Relaxed crystal structures

AgBiI (P-3m1), relaxed in optB86b-vdW:
{"group": "P-3m1", "cell": {"a": 4.597, "c": 24.254}, "sites": [["Ag", "2c", 0, 0, 0.0966], ["Bi", "2c", 0, 0, 0.2155], ["Bi", "2d", "1/3", "2/3", 0.2804], ["Ag", "2d", "1/3", "2/3", 0.3992], ["I", "2d", "1/3", "2/3", 0.9355], ["I", "2d", "1/3", "2/3", 0.5684]]}

BiInTe (P-3m1), relaxed in optB86b-vdW:
{"group": "P-3m1", "cell": {"a": 4.409, "c": 25.687}, "sites": [["Bi", "2d", "1/3", "2/3", 0.0326], ["Te", "2c", 0, 0, 0.1455], ["In", "2d", "1/3", "2/3", 0.1992], ["In", "2d", "1/3", "2/3", 0.3088], ["Te", "2c", 0, 0, 0.3624], ["Bi", "2d", "1/3", "2/3", 0.5325]]}

BiCl (P-3m1), relaxed in optB86b-vdW:
{"group": "P-3m1", "cell": {"a": 5.369, "c": 19.31}, "sites": [["Bi", "2d", "1/3", "2/3", -0.0094], ["Cl", "2d", "1/3", "2/3", 0.1216], ["Cl", "2c", 0, 0, 0.2091], ["Bi", "2c", 0, 0, 0.3398], ["Bi", "2d", "1/3", "2/3", 0.3222], ["Cl", "2d", "1/3", "2/3", 0.4529]]}

K3NaBi2 (P-3m1), relaxed in optB86b-vdW:
{"group": "P-3m1", "cell": {"a": 5.654, "c": 18.629}, "sites": [["Na", "2d", "1/3", "2/3", 0.0407], ["K", "2c", 0, 0, 0.1353], ["Bi", "2d", "1/3", "2/3", 0.2275], ["Bi", "2d", "1/3", "2/3", 0.7357], ["K", "2c", 0, 0, 0.3402], ["K", "2d", "1/3", "2/3", 0.4285]]}

NaLi3Bi2 (P-3m1), relaxed in optB86b-vdW:
{"group": "P-3m1", "cell": {"a": 4.963, "c": 14.124}, "sites": [["Li", "2d", "1/3", "2/3", 0.8251], ["Bi", "2d", "1/3", "2/3", 0.1099], ["Li", "2c", 0, 0, 0.0991], ["Li", "2c", 0, 0, 0.3201], ["Bi", "2d", "1/3", "2/3", 0.3349], ["Na", "2d", "1/3", "2/3", 0.5705]]}

KBiS (P-3m1), relaxed in optB86b-vdW:
{"group": "P-3m1", "cell": {"a": 5.431, "c": 17.227}, "sites": [["K", "2d", "1/3", "2/3", 0.9182], ["S", "2c", 0, 0, 0.0962], ["Bi", "2c", 0, 0, 0.2438], ["Bi", "2d", "1/3", "2/3", 0.2554], ["S", "2d", "1/3", "2/3", 0.4019], ["K", "2d", "1/3", "2/3", 0.5839]]}

CsBiO (P-3m1), relaxed in optB86b-vdW:
{"group": "P-3m1", "cell": {"a": 5.399, "c": 15.641}, "sites": [["Cs", "2d", "1/3", "2/3", 0.915], ["O", "2c", 0, 0, 0.113], ["Bi", "2c", 0, 0, 0.2452], ["Bi", "2d", "1/3", "2/3", 0.2642], ["O", "2d", "1/3", "2/3", 0.3968], ["Cs", "2d", "1/3", "2/3", 0.5794]]}

KBiTe (P-3m1), relaxed in optB86b-vdW:
{"group": "P-3m1", "cell": {"a": 5.701, "c": 18.897}, "sites": [["K", "2d", "1/3", "2/3", 0.9311], ["Te", "2c", 0, 0, 0.0936], ["Bi", "2c", 0, 0, 0.2465], ["Bi", "2d", "1/3", "2/3", 0.2569], ["Te", "2d", "1/3", "2/3", 0.4081], ["K", "2d", "1/3", "2/3", 0.5961]]}

BiCl (P-3m1), relaxed in r2SCAN+rVV10:
{"group": "P-3m1", "cell": {"a": 5.564, "c": 14.884}, "sites": [["Bi", "2d", "1/3", "2/3", -0.0139], ["Cl", "2d", "1/3", "2/3", 0.1558], ["Cl", "2c", 0, 0, 0.1862], ["Bi", "2c", 0, 0, 0.3545], ["Bi", "2d", "1/3", "2/3", 0.3515], ["Cl", "2d", "1/3", "2/3", 0.5246]]}

KBiS (R-3m), relaxed in optB86b-vdW:
{"group": "R-3m", "cell": {"a": 5.403, "c": 25.749}, "sites": [["Bi", "6c", 0, 0, 0.3372], ["S", "6c", 0, 0, 0.4359], ["K", "6c", 0, 0, 0.1128]]}

BiBr (P-3m1), relaxed in optB86b-vdW:
{"group": "P-3m1", "cell": {"a": 5.342, "c": 22.148}, "sites": [["Bi", "2d", "1/3", "2/3", -0.0074], ["Br", "2d", "1/3", "2/3", 0.1139], ["Br", "2c", 0, 0, 0.2194], ["Bi", "2c", 0, 0, 0.3406], ["Bi", "2d", "1/3", "2/3", 0.3263], ["Br", "2d", "1/3", "2/3", 0.4475]]}

BiInTe (P-3m1), relaxed in optB86b-vdW:
{"group": "P-3m1", "cell": {"a": 5.434, "c": 17.64}, "sites": [["In", "2d", "1/3", "2/3", 0.9651], ["Te", "2c", 0, 0, 0.1013], ["Bi", "2c", 0, 0, 0.2674], ["Bi", "2d", "1/3", "2/3", 0.2544], ["Te", "2d", "1/3", "2/3", 0.4208], ["In", "2d", "1/3", "2/3", 0.6148]]}
